Relaxed crystal structures

La3BS6 (Cmc21), relaxed in r2SCAN:
{"group": "Cmc2_1", "cell": {"a": 11.075, "b": 13.703, "c": 6.536}, "sites": [["La", "4a", 0, 0.108, 0], ["La", "8b", 0.1845, 0.3961, 0.0666], ["B", "4a", 0, 0.3071, 0.622], ["S", "4a", 0, 0.2939, 0.3214], ["S", "4a", 0, 0.443, 0.7261], ["S", "8b", 0.1431, 0.2472, 0.7441], ["S", "8b", 0.1597, 0.0192, 0.2869]]}

La3O3(BO3) (Cmc21), relaxed in r2SCAN:
{"group": "Cmc2_1", "cell": {"a": 9.14, "b": 12.023, "c": 5.509}, "sites": [["La", "4a", 0, 0.1044, 0], ["La", "8b", 0.1794, 0.399, 0.0319], ["B", "4a", 0, 0.2554, 0.5519], ["O", "4a", 0, 0.2613, 0.2994], ["O", "4a", 0, 0.4893, 0.7713], ["O", "8b", 0.1294, 0.2446, 0.6854], ["O", "8b", 0.1619, 0.0084, 0.2682]]}

La3InS6 (Pnn2), relaxed in r2SCAN:
{"group": "Pnn2", "cell": {"a": 14.011, "b": 17.007, "c": 4.09}, "sites": [["La", "4c", 0.9646, 0.2203, -0.0021], ["La", "4c", 0.1915, 0.358, 0], ["La", "4c", 0.2515, 0.1102, 0.5026], ["In", "2a", 0, 0, 0.6724], ["In", "2b", 0, 0.5, 0.4988], ["S", "4c", 0.1032, 0.0881, 0.0097], ["S", "4c", 0.8943, 0.1068, 0.4977], ["S", "4c", 0.9806, 0.3984, -0.0012], ["S", "4c", 0.186, 0.4832, 0.4997], ["S", "4c", 0.114, 0.2569, 0.4982], ["S", "4c", 0.3234, 0.2178, -0.0015]]}

La3AlS6 (Pnn2), relaxed in r2SCAN:
{"group": "Pnn2", "cell": {"a": 13.599, "b": 16.731, "c": 4.13}, "sites": [["La", "4c", 0.9642, 0.2145, -0.0077], ["La", "4c", 0.1892, 0.359, 0], ["La", "4c", 0.2539, 0.1095, 0.4927], ["Al", "2a", 0, 0, 0.7277], ["Al", "2b", 0, 0.5, 0.6133], ["S", "4c", 0.1036, 0.0821, -0.0075], ["S", "4c", 0.8969, 0.0928, 0.5119], ["S", "4c", 0.9801, 0.3982, -0.0034], ["S", "4c", 0.1687, 0.4854, 0.5054], ["S", "4c", 0.1142, 0.2543, 0.4928], ["S", "4c", 0.3248, 0.2211, -0.0109]]}

Lu3AlS6 (R3), relaxed in PBEsol:
{"group": "R3", "cell": {"a": 6.522, "c": 17.455}, "sites": [["Al", "3a", 0, 0, 0.345], ["Lu", "3a", 0, 0, 0.1463], ["Lu", "3a", 0, 0, 0.6482], ["Lu", "3a", 0, 0, 0.848], ["S", "9b", 0.2986, 0.0138, 0.2548], ["S", "9b", 0.701, 0.0321, 0.7485]]}

Y3AlS6 (R3), relaxed in r2SCAN:
{"group": "R3", "cell": {"a": 6.703, "c": 17.8}, "sites": [["Al", "3a", 0, 0, 0.351], ["Y", "3a", 0, 0, 0.149], ["Y", "3a", 0, 0, 0.6519], ["Y", "3a", 0, 0, 0.8554], ["S", "9b", 0.2945, 0.017, 0.2618], ["S", "9b", 0.7052, 0.0411, 0.7541]]}

Sc3GaS6 (Cmc21), relaxed in PBEsol:
{"group": "Cmc2_1", "cell": {"a": 10.066, "b": 12.507, "c": 6.101}, "sites": [["Sc", "4a", 0, 0.0939, 0], ["Sc", "8b", 0.184, 0.4033, 0.1015], ["Ga", "4a", 0, 0.2948, 0.6283], ["S", "4a", 0, 0.2806, 0.261], ["S", "4a", 0, 0.4622, 0.7862], ["S", "8b", 0.1713, 0.2267, 0.8259], ["S", "8b", 0.1636, 0.0361, 0.2983]]}

Ac3AlS6 (Cmc21), relaxed in r2SCAN:
{"group": "Cmc2_1", "cell": {"a": 11.52, "b": 14.376, "c": 6.902}, "sites": [["Ac", "4a", 0, 0.1061, 0], ["Ac", "8b", 0.1866, 0.3966, 0.0592], ["Al", "4a", 0, 0.3054, 0.6098], ["S", "4a", 0, 0.2866, 0.2838], ["S", "4a", 0, 0.454, 0.7304], ["S", "8b", 0.155, 0.241, 0.7602], ["S", "8b", 0.1598, 0.0181, 0.2814]]}
